Relaxed surfaces of GaBiSn2 (I-42d)

Miller indices refer to the conventional cell with roughly a = 6.4 Å, c = 12.9 Å. A slab's termination, or an adsorbate's site, needn't be the most stable one. Unless it was free, the lattice is the bulk crystal's, which may come from another functional.

A (001) slab (4 Bi, 4 Ga and 8 Sn atoms), relaxed in r2SCAN+rVV10 with the first 8 atoms held:
16
Lattice="6.4163 0 0 0 6.4163 0 0 0 25.774" pbc="T T F"
Sn 1.344 1.604 10.463
Sn 5.072 4.812 10.463
Bi 3.208 0 12.079
Ga 0 3.208 12.079
Sn 4.812 1.864 13.695
Sn 1.604 4.552 13.695
Bi 0 0 15.311
Ga 3.208 3.208 15.311
Sn 4.205 1.36 6.964
Sn 1.964 6.093 7.948
Ga 5.911 0.267 8.759
Bi 3.064 3.423 8.862
Sn 1.788 1.698 16.991
Sn 4.749 4.647 16.982
Ga 2.432 5.66 17.923
Bi 0.512 3.736 18.745

A (112) slab (6 Bi, 6 Ga and 12 Sn atoms), relaxed in r2SCAN+rVV10 with the first 8 atoms held:
24
Lattice="7.8983 0 0 0 9.074 0 0 0 22.9665" pbc="T T F"
Sn 2.732 4.353 10.944
Sn 6.681 6.989 10.944
Sn 2.52 0.184 11.245
Sn 6.47 2.085 11.245
Ga 0 0 12.023
Ga 3.949 2.269 12.023
Bi 0 4.537 12.023
Bi 3.949 6.806 12.023
Sn 5.512 0.01 6.904
Sn 1.562 2.259 6.904
Sn 5.395 4.814 8.11
Sn 1.446 6.528 8.11
Ga 2.807 4.25 8.239
Ga 6.756 7.093 8.239
Bi 6.844 2.279 8.341
Bi 2.894 9.063 8.341
Sn 7.893 0.036 14.68
Sn 3.944 2.233 14.68
Sn 0.057 4.55 14.985
Sn 4.006 6.792 14.985
Ga 5.294 4.465 15.14
Ga 1.344 6.877 15.14
Bi 5.339 0.075 16.119
Bi 1.39 2.193 16.119

A (312) slab (12 Bi, 12 Ga and 24 Sn atoms), relaxed in r2SCAN+rVV10 with the first 18 atoms held:
48
Lattice="7.8983 0 0 -2.5266 17.4073 0 0 0 25.9186" pbc="T T F"
Sn 2.56 4.186 10.945
Sn 5.457 12.441 11.102
Sn 3.903 8.346 11.259
Bi 1.343 1.987 12.475
Ga 2.686 6.339 12.475
Ga 4.029 10.69 12.475
Bi 5.372 15.042 12.475
Sn 1.508 11.45 12.724
Sn 2.64 16.059 12.881
Sn 0.165 6.907 13.038
Sn 6.509 2.812 13.195
Ga 5.292 0.804 14.411
Ga 6.635 5.156 14.411
Bi 0.08 9.508 14.411
Bi 1.423 13.86 14.411
Sn 4.114 5.916 14.66
Sn 5.246 10.525 14.817
Sn 2.772 1.372 14.974
Sn 2.208 2.652 8.267
Ga 1.537 5.23 8.482
Sn 3.792 6.836 8.491
Bi 3.935 12.542 8.563
Sn 6.612 5.502 8.677
Bi 2.786 9.635 8.736
Sn -0.214 9.944 8.681
Sn 5.005 1.024 8.869
Ga -0.107 1.187 8.946
Sn 1.637 13.881 9.751
Ga 1.476 16.46 10.445
Ga 0.082 11.895 10.498
Bi 5.454 3.428 10.55
Bi -1.123 7.795 10.569
Sn -1.213 17.003 10.676
Sn -1.323 14.714 15.191
Ga 5.569 12.59 16.407
Ga -1.36 17.265 16.449
Bi 2.979 3.893 16.528
Bi 4.398 8.216 16.524
Sn 6.474 0.413 16.732
Sn -0.127 4.582 16.777
Sn 3.035 13.342 16.849
Sn 1.379 9.069 17.051
Ga -0.665 7.212 17.209
Ga 1.094 11.674 17.666
Sn -0.016 15.602 18.006
Bi 5.739 2.944 18.076
Bi 2.854 15.746 18.519
Sn -0.991 12.959 18.688

A (113) slab (14 Bi, 14 Ga and 28 Sn atoms), relaxed in r2SCAN+rVV10 with the first 21 atoms held:
56
Lattice="9.074 0 0 4.537 18.7737 0 0 0 25.133" pbc="T T F"
Sn 6.989 7.659 10.608
Bi 2.269 5.035 10.872
Ga 6.806 5.035 10.872
Sn 4.721 11.797 11.136
Sn 8.89 11.53 11.389
Bi 4.537 8.906 11.653
Ga 9.074 8.906 11.653
Sn 11.159 15.668 11.917
Sn 6.989 15.401 12.171
Ga 6.806 12.777 12.435
Bi 11.343 12.777 12.435
Sn 9.258 0.765 12.698
Sn 4.353 0.499 12.952
Bi 4.537 16.648 13.216
Ga 9.074 16.648 13.216
Sn 6.622 4.636 13.48
Sn 2.452 4.37 13.733
Ga 2.269 1.745 13.997
Bi 6.806 1.745 13.997
Sn 9.258 8.507 14.261
Sn 4.353 8.241 14.514
Sn 11.552 11.079 6.843
Sn 8.988 15.015 7.646
Bi 6.156 8.284 7.824
Ga 3.486 9.018 8.228
Sn 6.574 11.119 8.219
Sn 2.303 0.211 8.429
Bi 9.293 12.157 8.544
Ga 4.22 12.301 8.492
Sn 4.175 14.912 8.909
Ga 10.906 16.105 9.209
Sn 4.722 4.231 9.305
Bi 6.801 16.14 9.349
Sn 11.483 18.637 9.633
Ga 0.26 0.987 9.997
Bi 4.495 1.368 10.136
Sn 8.873 3.564 10.342
Sn 2.081 7.947 10.275
Ga 4.469 5.643 14.833
Bi 9.083 5.602 14.847
Sn 6.847 12.078 14.995
Ga 11.386 9.757 15.094
Sn 11.365 12.373 15.376
Ga 4.702 13.436 15.732
Bi 6.844 9.269 15.846
Sn 8.951 16.042 15.803
Sn 4.567 16.066 16.125
Ga 11.243 17.152 16.484
Sn 2.255 1.288 16.593
Bi 8.927 13.259 16.727
Sn 6.932 0.993 16.881
Sn 5.719 4.562 16.888
Ga 9.065 2.588 17.246
Bi 6.867 17.259 17.506
Sn 8.436 5.155 17.746
Bi 4.577 2.21 18.172

A (211) slab (8 Bi, 8 Ga and 16 Sn atoms), relaxed in r2SCAN+rVV10 with the first 13 atoms held:
32
Lattice="7.8983 0 0 0.0796 12.0297 0 0 0 25.2015" pbc="T T F"
Sn 3.903 8.665 10.845
Bi 5.292 3.44 10.968
Sn 2.56 4.508 11.205
Ga 4.029 11.174 11.669
Sn 1.508 11.964 11.792
Ga 2.686 6.879 12.369
Sn 0.165 7.53 12.833
Bi 1.343 2.584 13.069
Sn 6.509 3.514 13.646
Bi 0.08 10.319 13.77
Sn 5.246 11.387 14.006
Ga 6.635 6.023 14.47
Sn 4.114 6.813 14.593
Bi 3.806 0.223 7.43
Bi 3.11 9.188 8.015
Sn 1.628 1.794 8.494
Sn 3.585 6.037 8.529
Ga 1.364 4.447 8.653
Sn 6.487 5 8.681
Sn 0.498 9.734 9.139
Ga 7.742 0.226 9.58
Sn 5.184 0.674 9.968
Bi 6.666 7.61 10.229
Ga 5.532 1.656 15.289
Sn 2.952 2.376 15.59
Bi 4.418 9.378 16.052
Ga 7.208 8.141 16.163
Sn 0.147 4.756 16.393
Sn 1.444 10.096 16.412
Ga 1.006 0.771 16.642
Bi 3.01 5.093 16.778
Sn 6.9 2.292 17.499

A (323) slab (14 Bi, 14 Ga and 28 Sn atoms), relaxed in r2SCAN+rVV10 with the first 21 atoms held:
56
Lattice="12.03 0 0 -5.2379 13.4509 0 0 0 25.6352" pbc="T T F"
Sn 3.505 2.231 10.998
Bi -2.645 12.883 11.003
Sn -0.661 3.592 11.076
Bi 10.319 0.864 11.414
Sn 6.788 4.791 11.42
Ga 6.015 2.296 11.826
Ga 1.711 3.727 12.237
Sn 2.346 6.293 12.165
Bi 9.437 5.159 12.648
Sn -1.681 7.957 12.643
Sn 6.184 9.318 12.72
Bi 5.133 6.59 13.059
Sn 1.603 10.517 13.065
Ga 0.829 8.021 13.471
Sn -2.84 12.019 13.81
Ga -3.474 9.453 13.882
Sn 10.401 0.232 14.287
Bi 4.252 10.884 14.293
Sn 6.236 1.593 14.365
Sn 1.655 2.792 14.71
Bi -0.052 12.316 14.704
Sn 4.317 5.371 7.485
Bi 8.478 1.171 7.636
Sn 0.016 7.303 7.827
Sn 0.836 2.886 7.982
Bi 3.693 2.48 8.062
Ga 11.172 0.834 8.204
Sn 8.846 3.973 8.285
Ga -0.727 4.887 8.562
Ga 6.674 5.424 8.791
Sn -0.88 11.437 9.121
Bi 2.589 7.014 9.333
Sn 7.504 7.913 9.291
Bi -1.73 8.669 9.795
Sn 3.327 9.793 9.809
Sn 6.743 12.385 9.831
Ga 5.933 9.87 10.115
Sn 7.558 0.618 10.408
Ga 1.442 11.513 10.538
Ga 0.869 0.33 15.097
Sn 9.428 4.04 15.484
Ga 8.536 1.447 15.71
Sn 5.025 5.774 15.911
Sn 0.73 7.212 15.992
Ga 7.672 5.969 16.123
Bi 4.236 2.918 16.16
Sn 8.433 8.499 16.33
Ga 3.277 7.815 16.601
Bi 0.096 4.401 16.668
Sn 4.083 10.423 17.168
Sn -3.859 12.37 17.285
Sn -1.102 11.407 17.41
Ga 1.239 12.548 17.765
Bi -1.105 8.522 17.882
Sn 3.694 13.391 18.013
Bi 6.816 10.023 18.281

A (310) slab (12 Bi, 12 Ga and 24 Sn atoms), relaxed in r2SCAN+rVV10 with the first 20 atoms held:
48
Lattice="12.03 0 0 -5.081 10.9043 0 0 0 26.5519" pbc="T T F"
Sn 5.82 2.041 11.206
Bi 0.882 3.271 11.288
Ga 4.356 8.723 11.288
Sn -2.319 7.228 11.37
Sn 1.846 8.407 12.056
Ga 5.186 4.362 12.303
Bi -3.37 9.814 12.303
Sn 10.263 3.043 12.549
Sn 5.872 9.674 13.235
Bi 6.015 0 13.317
Ga -2.541 5.452 13.317
Sn 2.814 3.957 13.399
Sn 6.979 5.135 14.085
Ga 10.319 1.09 14.332
Bi 1.763 6.543 14.332
Sn -1.715 10.676 14.578
Ga 2.593 2.181 15.346
Sn -1.024 6.403 15.264
Bi 6.067 7.633 15.346
Sn 7.947 0.685 15.428
Bi 2.857 9.007 7.16
Ga -1.241 3.199 7.93
Sn 8.09 4.208 7.91
Sn 5.25 3.488 8.095
Bi 3.411 5.91 8.158
Sn 0.53 9.596 8.748
Sn 0.603 5.194 9.039
Ga 7.001 9.894 9.012
Ga 4.454 1.076 9.088
Bi 7.732 7.04 9.144
Sn 4.354 10.386 9.234
Sn 1.894 0.765 9.963
Bi 8.637 2.244 10.182
Ga 0.042 7.501 10.262
Sn 5.186 6.334 10.502
Sn 0.069 1.925 16.107
Bi 7.005 3.299 16.412
Ga -1.903 8.664 16.411
Sn 3.414 7.185 16.68
Sn 4.371 2.246 17.368
Bi -0.373 4.504 17.469
Ga 2.582 9.68 17.482
Sn -0.026 10.222 17.517
Ga 2.665 4.512 17.646
Sn 7.803 8.253 17.693
Sn 9.454 0.539 18.347
Bi 0.279 0.171 18.48
Sn 9.009 3.437 18.692

A (323) slab (14 Bi, 14 Ga and 28 Sn atoms), relaxed in r2SCAN+rVV10 with the first 21 atoms held:
56
Lattice="12.03 0 0 -5.2379 13.4509 0 0 0 25.5685" pbc="T T F"
Sn -0.713 11.317 10.598
Bi -1.763 8.589 10.937
Sn 6.736 12.516 10.942
Ga 5.963 10.02 11.348
Sn 7.531 0.567 11.687
Ga 1.659 11.452 11.759
Sn 3.505 2.231 12.165
Sn -0.661 3.592 12.243
Bi -2.645 12.883 12.17
Bi 10.319 0.864 12.581
Sn 6.788 4.791 12.587
Ga 6.015 2.296 12.993
Sn 2.346 6.293 13.332
Ga 1.711 3.727 13.404
Bi 9.437 5.159 13.815
Sn -1.681 7.957 13.81
Sn 6.184 9.318 13.887
Bi 5.133 6.59 14.226
Sn 1.603 10.517 14.232
Ga 0.829 8.021 14.638
Sn -2.84 12.019 14.976
Sn 4.33 13.113 7.037
Sn 5.189 1.352 7.313
Bi 6.998 9.312 7.278
Bi 4.041 10.182 7.572
Sn -3.648 11.768 7.881
Ga -1.187 12.596 8.309
Ga 11.788 0.092 8.441
Sn 4.358 5.688 8.662
Bi 7.791 1.273 8.857
Sn 0.59 2.521 8.977
Sn 0.003 7.106 9.04
Bi 3.484 2.866 9.28
Sn 8.639 4.045 9.401
Ga -0.801 4.629 9.726
Ga 6.678 5.717 10.037
Sn 7.465 8.311 10.035
Sn 3.485 10.01 10.442
Bi 2.585 7.173 10.536
Ga -3.442 9.465 15.052
Sn 10.241 0.107 15.464
Sn 5.863 1.394 15.493
Bi 4.225 10.706 15.599
Ga 0.795 0.519 15.752
Sn 1.68 2.996 15.94
Ga 8.388 1.888 16.138
Bi -0.077 12.069 16.135
Sn 9.473 4.29 16.65
Sn 5.113 5.423 16.969
Sn 1.227 6.982 16.991
Ga 7.649 6.114 17.232
Sn 7.374 8.753 17.226
Bi 4.159 2.735 17.454
Ga 3.705 7.568 17.695
Bi 0.1 4.477 17.948
Sn 4.933 9.849 18.422

A (211) slab (8 Bi, 8 Ga and 16 Sn atoms), relaxed in r2SCAN+rVV10 with the first 13 atoms held:
32
Lattice="7.8983 0 0 0.0796 12.0297 0 0 0 25.4286" pbc="T T F"
Sn 6.509 3.514 10.609
Bi 0.08 10.319 10.732
Sn 5.246 11.387 10.968
Ga 6.635 6.023 11.432
Sn 4.114 6.813 11.555
Ga 5.292 1.728 12.132
Sn 2.772 2.38 12.596
Bi 4.029 9.463 12.833
Sn 1.297 10.393 13.41
Bi 2.686 5.168 13.533
Sn 7.852 6.237 13.77
Ga 1.343 0.873 14.233
Sn 6.721 1.663 14.356
Bi 6.47 6.938 7.256
Bi 5.626 4.012 7.837
Sn 2.746 4.466 8.222
Sn 4.24 8.444 8.298
Sn 1.148 12.004 8.466
Ga 3.561 10.905 8.972
Ga 2.509 6.841 9.361
Sn 7.909 7.542 9.765
Bi 1.378 2.543 10.012
Ga 7.878 8.659 14.934
Sn 5.443 9.616 15.442
Bi 6.945 4.273 15.723
Sn 4.206 5.3 16.067
Sn 2.839 1.33 16.31
Ga 3.733 7.89 16.465
Bi 5.524 0.276 16.692
Sn 1.171 7.568 17.003
Ga 2.334 3.767 17.204
Sn 0.306 5.094 18.363

A (312) slab (12 Bi, 12 Ga and 24 Sn atoms), relaxed in r2SCAN+rVV10 with the first 16 atoms held:
48
Lattice="7.8983 0 0 -2.5266 17.4073 0 0 0 24.859" pbc="T T F"
Bi 1.343 1.987 11.102
Ga 2.686 6.339 11.102
Ga 4.029 10.69 11.102
Bi 5.372 15.042 11.102
Sn 1.508 11.45 11.35
Sn 2.64 16.059 11.507
Sn 0.165 6.907 11.664
Sn 6.509 2.812 11.821
Ga 5.292 0.804 13.038
Ga 6.635 5.156 13.038
Bi 0.08 9.508 13.038
Bi 1.423 13.86 13.038
Sn 4.114 5.916 13.286
Sn 5.246 10.525 13.443
Sn 2.772 1.372 13.6
Sn -1.309 14.685 13.757
Sn 6.216 5.281 7.033
Sn 5.048 0.807 7.12
Bi 3.045 9.375 7.115
Bi 3.855 12.363 7.056
Ga 0.62 4.546 8.037
Ga 7.369 0.185 8.125
Sn 0.393 9.749 8.155
Sn 1.649 13.785 8.29
Bi 5.43 3.124 9.047
Ga 1.781 16.361 8.989
Bi 6.653 7.477 9.108
Ga -0.092 12.095 9.232
Sn -0.882 16.907 9.449
Sn 2.69 4.149 9.617
Sn 5.248 12.477 9.666
Sn 3.85 8.416 9.821
Bi 2.578 3.993 14.944
Ga -1.276 17.012 14.969
Bi 4.305 8.261 15.094
Ga 5.488 12.614 15.053
Sn 6.693 0.518 15.276
Sn -0.215 4.95 15.465
Sn 1.55 9.174 15.616
Sn 2.944 13.417 15.551
Ga 1.009 11.721 16.33
Sn 3.25 0.133 16.602
Ga 6.463 9.191 16.809
Bi 3.067 15.914 17.134
Bi 6.765 2.736 17.171
Sn 0.257 7.158 17.261
Sn -1.396 11.833 17.418
Sn 3.784 2.887 17.459
